Relaxed structures from a DFT study of these cases:
- NH3 adsorbed on a full inhibitor layer of aniline (bound by aniline → C6H6N* + ½ H2; 2.0 per nm²) on bare W(110)
- the reaction C6H6N* + NH3 → aniline + NH2* at a full inhibitor layer of aniline (bound by aniline → C6H6N* + ½ H2; 2.0 per nm²) on bare W(110)

They can include metastable forms and reference structures, such as a clean host or a free molecule. Learned potentials proposed many of the starting structures, and made any amorphous part.

A slab (C18H21N4W84), relaxed in r2SCAN+rVV10 with the first 42 atoms held:
127
Lattice="12.9382 0 0 -5.9863 11.47 0 0 0 25" pbc="T T F"
W 3.862 0.273 6
W 11.586 0.819 6
W 6.373 1.365 6
W 1.159 1.912 6
W 8.883 2.458 6
W 3.669 3.004 6
W -1.545 3.55 6
W 6.179 4.096 6
W 0.965 4.643 6
W 8.69 5.189 6
W 3.476 5.735 6
W -1.738 6.281 6
W 5.986 6.827 6
W 0.772 7.374 6
W 8.497 7.92 6
W 3.283 8.466 6
W -1.931 9.012 6
W 5.793 9.558 6
W 0.579 10.104 6
W -4.635 10.651 6
W 3.09 11.197 6
W 0 0 8.235
W 7.724 0.546 8.235
W 2.51 1.092 8.235
W 10.235 1.639 8.235
W 5.021 2.185 8.235
W -0.193 2.731 8.235
W 7.531 3.277 8.235
W 2.317 3.823 8.235
W 10.042 4.37 8.235
W 4.828 4.916 8.235
W -0.386 5.462 8.235
W 7.338 6.008 8.235
W 2.124 6.554 8.235
W -3.09 7.101 8.235
W 4.635 7.647 8.235
W -0.579 8.193 8.235
W 7.145 8.739 8.235
W 1.931 9.285 8.235
W -3.283 9.832 8.235
W 4.441 10.378 8.235
W -0.772 10.924 8.235
W 8.488 7.943 10.446
W 3.86 0.272 10.49
W 11.586 0.831 10.478
W 6.368 1.338 10.457
W 1.17 1.91 10.478
W 8.859 2.455 10.46
W 3.685 3.013 10.47
W -1.567 3.548 10.474
W 6.173 4.07 10.458
W 0.953 4.635 10.478
W 8.694 5.21 10.453
W 3.468 5.733 10.458
W -1.708 6.273 10.461
W 5.974 6.824 10.461
W 0.773 7.37 10.473
W 3.287 8.479 10.48
W -1.946 8.993 10.483
W 5.79 9.589 10.478
W 0.583 10.104 10.483
W -4.639 10.653 10.46
W 3.1 11.21 10.486
W 7.494 3.297 12.518
W 2.526 1.085 12.599
W 7.375 5.967 12.63
W -3.09 7.001 12.62
W 4.706 7.681 12.631
W 7.158 8.715 12.585
W 1.979 9.317 12.621
W -0.786 10.914 12.603
W 10.16 1.645 12.698
W -0.181 2.732 12.736
W 2.302 3.826 12.729
W 10.093 4.36 12.704
W 4.874 4.954 12.677
W -0.403 5.457 12.66
W 2.179 6.536 12.691
W -0.493 8.185 12.685
W 4.459 10.378 12.714
W -5.976 11.455 12.727
W 7.64 0.537 12.769
W 4.974 2.192 12.787
W -3.29 9.839 12.787
N 10.069 3.084 14.44
N -0.566 6.92 14.409
C 8.641 7.12 14.529
C 4.164 6.299 14.57
C -1.856 7.477 14.625
C -4.456 8.604 14.578
C 11.094 2.128 14.659
C 5.572 11.139 14.735
C 10.577 0.754 14.76
C 0.449 1.348 14.795
C 4.138 3.814 14.756
C 4.886 5.047 14.849
C 2.009 5.155 14.836
C 2.717 6.414 14.836
C -2.971 6.568 14.765
C -0.446 2.504 14.881
N 4.82 2.582 14.867
C 2.675 3.863 14.885
H 7.799 6.515 14.912
H 4.738 7.207 14.853
C -2.021 8.906 14.897
C -5.978 11.462 14.933
N 7.313 0.758 15.034
H 9.241 2.911 15.003
H 7.504 8.929 14.964
C -3.335 9.44 14.999
H 1.479 1.509 15.103
H 0.138 7.169 15.099
H 5.257 10.169 15.13
H 6.557 1.438 15.173
H 0.998 5.153 15.227
H -2.814 5.597 15.221
H -1.194 9.453 15.341
H 9.734 0.596 15.426
H 4.256 1.904 15.373
H 5.84 5.04 15.362
H -5.326 10.761 15.426
H 1.007 11.322 15.363
H 2.222 3.112 15.527
H 2.387 7.209 15.502
H 8.099 1.029 15.62
H -0.214 3.307 15.576
H -3.49 10.331 15.592

A slab (C18H21N4W84), relaxed in r2SCAN+rVV10 with the first 42 atoms held:
127
Lattice="12.9382 0 0 -5.9863 11.47 0 0 0 25" pbc="T T F"
W 3.862 0.273 6
W 11.586 0.819 6
W 6.373 1.365 6
W 1.159 1.912 6
W 8.883 2.458 6
W 3.669 3.004 6
W -1.545 3.55 6
W 6.179 4.096 6
W 0.965 4.643 6
W 8.69 5.189 6
W 3.476 5.735 6
W -1.738 6.281 6
W 5.986 6.827 6
W 0.772 7.374 6
W 8.497 7.92 6
W 3.283 8.466 6
W -1.931 9.012 6
W 5.793 9.558 6
W 0.579 10.104 6
W -4.635 10.651 6
W 3.09 11.197 6
W 0 0 8.235
W 7.724 0.546 8.235
W 2.51 1.092 8.235
W 10.235 1.639 8.235
W 5.021 2.185 8.235
W -0.193 2.731 8.235
W 7.531 3.277 8.235
W 2.317 3.823 8.235
W 10.042 4.37 8.235
W 4.828 4.916 8.235
W -0.386 5.462 8.235
W 7.338 6.008 8.235
W 2.124 6.554 8.235
W -3.09 7.101 8.235
W 4.635 7.647 8.235
W -0.579 8.193 8.235
W 7.145 8.739 8.235
W 1.931 9.285 8.235
W -3.283 9.832 8.235
W 4.441 10.378 8.235
W -0.772 10.924 8.235
W 6.374 1.344 10.444
W 8.482 7.946 10.449
W 3.845 0.263 10.489
W 11.59 0.832 10.482
W 1.172 1.908 10.501
W 8.861 2.459 10.454
W 3.687 3.01 10.501
W -1.567 3.545 10.473
W 6.179 4.082 10.462
W 0.943 4.632 10.454
W 8.692 5.213 10.453
W 3.477 5.726 10.479
W -1.714 6.274 10.45
W 5.967 6.816 10.482
W 0.773 7.379 10.456
W 3.302 8.487 10.468
W -1.952 8.991 10.483
W 5.794 9.586 10.495
W 0.582 10.1 10.465
W -4.635 10.663 10.48
W 3.104 11.212 10.486
W 7.497 3.27 12.527
W -0.427 5.451 12.636
W 7.372 5.97 12.646
W 2.145 6.584 12.584
W -3.093 7.006 12.614
W 7.155 8.718 12.595
W 1.988 9.274 12.602
W -0.752 10.865 12.559
W 0.03 0.017 12.747
W 7.675 0.532 12.719
W 2.557 1.058 12.708
W 10.165 1.645 12.707
W 5.018 2.151 12.67
W -0.186 2.758 12.746
W 2.242 3.924 12.715
W 10.079 4.368 12.697
W 4.676 7.646 12.657
W -0.491 8.155 12.689
W 4.469 10.366 12.712
W 4.963 4.895 12.821
W -3.274 9.855 12.806
N 3.773 1.848 14.405
N 10.026 3.099 14.437
N -0.563 6.869 14.411
C 8.647 7.129 14.524
C 3.78 3.264 14.637
C 2.606 5.431 14.575
C 3.982 6.061 14.584
C -1.846 7.447 14.622
C -4.435 8.613 14.588
C 11.044 2.15 14.685
C 5.56 11.173 14.742
C 10.546 0.776 14.783
C 2.52 3.97 14.826
C -2.975 6.556 14.756
C 0.409 1.416 14.87
C -0.508 2.542 14.902
H 7.801 6.523 14.892
H 4.02 7.13 14.869
C -1.991 8.878 14.9
C -0.006 0.047 14.959
N 7.438 0.319 15.021
H 9.177 2.908 14.962
C 5.033 3.886 14.998
H 7.531 8.952 14.974
C -3.301 9.431 15.01
C 5.109 5.289 15.075
H 1.839 5.982 15.129
H 0.137 7.125 15.101
H 5.261 10.194 15.128
H 6.447 0.196 15.194
H 4.094 1.285 15.187
H 1.426 1.607 15.191
H -2.834 5.577 15.201
H 5.867 3.269 15.312
H 1.933 10.948 15.331
H 9.702 0.619 15.446
H -1.16 9.402 15.361
H -5.331 10.819 15.447
H -0.294 3.396 15.538
H 5.959 5.783 15.523
H 7.756 1.111 15.574
H 1.821 3.603 15.571
H -3.449 10.313 15.62

A slab (C18H18N3W84), relaxed in r2SCAN+rVV10 with the first 42 atoms held:
123
Lattice="12.9382 0 0 -5.9863 11.47 0 0 0 25" pbc="T T F"
W 3.862 0.273 6
W 11.586 0.819 6
W 6.373 1.365 6
W 1.159 1.912 6
W 8.883 2.458 6
W 3.669 3.004 6
W -1.545 3.55 6
W 6.179 4.096 6
W 0.965 4.643 6
W 8.69 5.189 6
W 3.476 5.735 6
W -1.738 6.281 6
W 5.986 6.827 6
W 0.772 7.374 6
W 8.497 7.92 6
W 3.283 8.466 6
W -1.931 9.012 6
W 5.793 9.558 6
W 0.579 10.104 6
W -4.635 10.651 6
W 3.09 11.197 6
W 0 0 8.235
W 7.724 0.546 8.235
W 2.51 1.092 8.235
W 10.235 1.639 8.235
W 5.021 2.185 8.235
W -0.193 2.731 8.235
W 7.531 3.277 8.235
W 2.317 3.823 8.235
W 10.042 4.37 8.235
W 4.828 4.916 8.235
W -0.386 5.462 8.235
W 7.338 6.008 8.235
W 2.124 6.554 8.235
W -3.09 7.101 8.235
W 4.635 7.647 8.235
W -0.579 8.193 8.235
W 7.145 8.739 8.235
W 1.931 9.285 8.235
W -3.283 9.832 8.235
W 4.441 10.378 8.235
W -0.772 10.924 8.235
W 8.869 2.474 10.447
W 8.485 7.945 10.449
W 3.863 0.271 10.498
W 11.588 0.834 10.476
W 6.371 1.338 10.458
W 1.173 1.908 10.485
W 3.691 3.005 10.478
W -1.561 3.55 10.477
W 6.172 4.065 10.472
W 0.956 4.634 10.479
W 8.691 5.212 10.458
W 3.471 5.729 10.457
W -1.71 6.275 10.459
W 5.976 6.824 10.462
W 0.773 7.368 10.474
W 3.284 8.474 10.475
W -1.948 8.996 10.484
W 5.79 9.588 10.477
W 0.571 10.09 10.476
W -4.641 10.657 10.465
W 3.097 11.209 10.474
W 7.498 3.275 12.539
W 7.693 0.518 12.623
W 2.526 1.079 12.602
W 7.365 5.964 12.631
W -3.099 7.006 12.621
W 4.7 7.684 12.629
W 7.155 8.724 12.587
W 1.973 9.306 12.623
W -0.75 10.909 12.621
W 10.157 1.658 12.695
W -0.185 2.728 12.741
W 2.295 3.826 12.729
W 10.089 4.371 12.7
W 4.853 4.961 12.679
W -0.409 5.461 12.662
W 2.171 6.546 12.692
W -0.505 8.18 12.684
W 4.452 10.378 12.696
W 6.943 11.469 12.744
W -3.287 9.848 12.786
W 5.014 2.181 12.856
N 9.993 3.11 14.45
N -0.579 6.935 14.413
C 8.632 7.143 14.534
C 4.11 6.33 14.58
C -1.866 7.502 14.622
C -4.462 8.628 14.579
C 10.975 2.135 14.722
C 4.074 3.852 14.725
C 10.466 0.774 14.808
C 0.348 1.36 14.837
N 4.726 2.593 14.794
C 1.954 5.175 14.839
C 2.662 6.433 14.843
C -2.981 6.594 14.771
C 5.459 11.157 14.752
C 12.843 0.002 14.947
C -0.554 2.507 14.887
H 9.122 2.907 14.935
C 2.615 3.883 14.884
C 4.834 5.077 14.851
H 7.79 6.542 14.919
H 4.675 7.243 14.866
C -2.025 8.934 14.895
H 7.497 8.958 14.959
C -3.342 9.465 15
H 0.124 7.19 15.102
H 5.149 10.182 15.137
H 1.368 1.527 15.165
H 0.941 5.173 15.223
H -2.823 5.625 15.228
H 9.537 0.601 15.344
H -1.2 9.482 15.34
H 5.781 5.073 15.379
H 2.187 3.124 15.53
H 2.321 7.234 15.493
H -5.44 10.773 15.461
H 5.327 2.44 15.593
H -0.316 3.332 15.554
H -3.5 10.367 15.575

A slab (C12H14N3W84), relaxed in r2SCAN+rVV10 with the first 42 atoms held:
113
Lattice="12.9382 0 0 -5.9863 11.47 0 0 0 25" pbc="T T F"
W 3.862 0.273 6
W 11.586 0.819 6
W 6.373 1.365 6
W 1.159 1.912 6
W 8.883 2.458 6
W 3.669 3.004 6
W -1.545 3.55 6
W 6.179 4.096 6
W 0.965 4.643 6
W 8.69 5.189 6
W 3.476 5.735 6
W -1.738 6.281 6
W 5.986 6.827 6
W 0.772 7.374 6
W 8.497 7.92 6
W 3.283 8.466 6
W -1.931 9.012 6
W 5.793 9.558 6
W 0.579 10.104 6
W -4.635 10.651 6
W 3.09 11.197 6
W 0 0 8.235
W 7.724 0.546 8.235
W 2.51 1.092 8.235
W 10.235 1.639 8.235
W 5.021 2.185 8.235
W -0.193 2.731 8.235
W 7.531 3.277 8.235
W 2.317 3.823 8.235
W 10.042 4.37 8.235
W 4.828 4.916 8.235
W -0.386 5.462 8.235
W 7.338 6.008 8.235
W 2.124 6.554 8.235
W -3.09 7.101 8.235
W 4.635 7.647 8.235
W -0.579 8.193 8.235
W 7.145 8.739 8.235
W 1.931 9.285 8.235
W -3.283 9.832 8.235
W 4.441 10.378 8.235
W -0.772 10.924 8.235
W 8.867 2.479 10.443
W 3.854 0.26 10.499
W 11.587 0.834 10.473
W 6.373 1.35 10.468
W 1.156 1.885 10.474
W 3.671 2.991 10.481
W -1.558 3.55 10.486
W 6.173 4.089 10.478
W 0.963 4.614 10.482
W 8.692 5.207 10.469
W 3.484 5.738 10.465
W -1.705 6.27 10.456
W 5.984 6.833 10.468
W 0.782 7.367 10.473
W 8.486 7.943 10.452
W 3.296 8.486 10.465
W -1.947 8.989 10.483
W 5.793 9.592 10.489
W 0.574 10.091 10.468
W -4.636 10.659 10.472
W 3.096 11.214 10.477
W 7.692 0.518 12.624
W 7.462 3.277 12.567
W 2.311 3.877 12.592
W 4.816 4.925 12.641
W 2.188 6.564 12.601
W -3.109 7.002 12.619
W 4.67 7.657 12.628
W 7.147 8.734 12.594
W 1.988 9.284 12.625
W -0.719 10.854 12.592
W 2.561 1.06 12.69
W 10.166 1.66 12.678
W 5.006 2.204 12.721
W -0.169 2.753 12.741
W 10.083 4.385 12.693
W -0.382 5.458 12.697
W 7.318 5.973 12.66
W -0.499 8.156 12.689
W 4.469 10.387 12.7
W 0.016 0.035 12.754
W -3.28 9.854 12.784
N 3.764 1.646 14.417
N 9.9 3.099 14.423
N -0.572 6.9 14.424
C 8.632 7.155 14.538
C -1.858 7.478 14.626
C -4.444 8.639 14.58
C 10.876 2.135 14.74
C 10.423 0.758 14.809
C -2.99 6.588 14.769
C 5.463 11.179 14.752
C 0.277 1.46 14.942
C -0.67 2.544 14.906
H 9.012 2.905 14.882
H 7.773 6.564 14.913
C -1.999 8.911 14.901
C 12.838 0.081 14.969
H 4.081 0.887 15.012
H 3.531 2.44 15.005
H 7.519 8.984 14.958
C -3.312 9.463 14.993
H 0.128 7.131 15.12
H -2.849 5.614 15.223
H 5.19 10.198 15.151
H 9.486 0.535 15.31
H 1.276 1.689 15.29
H -1.169 9.439 15.362
H -0.463 3.434 15.491
H -5.427 10.863 15.478
H -3.468 10.356 15.585
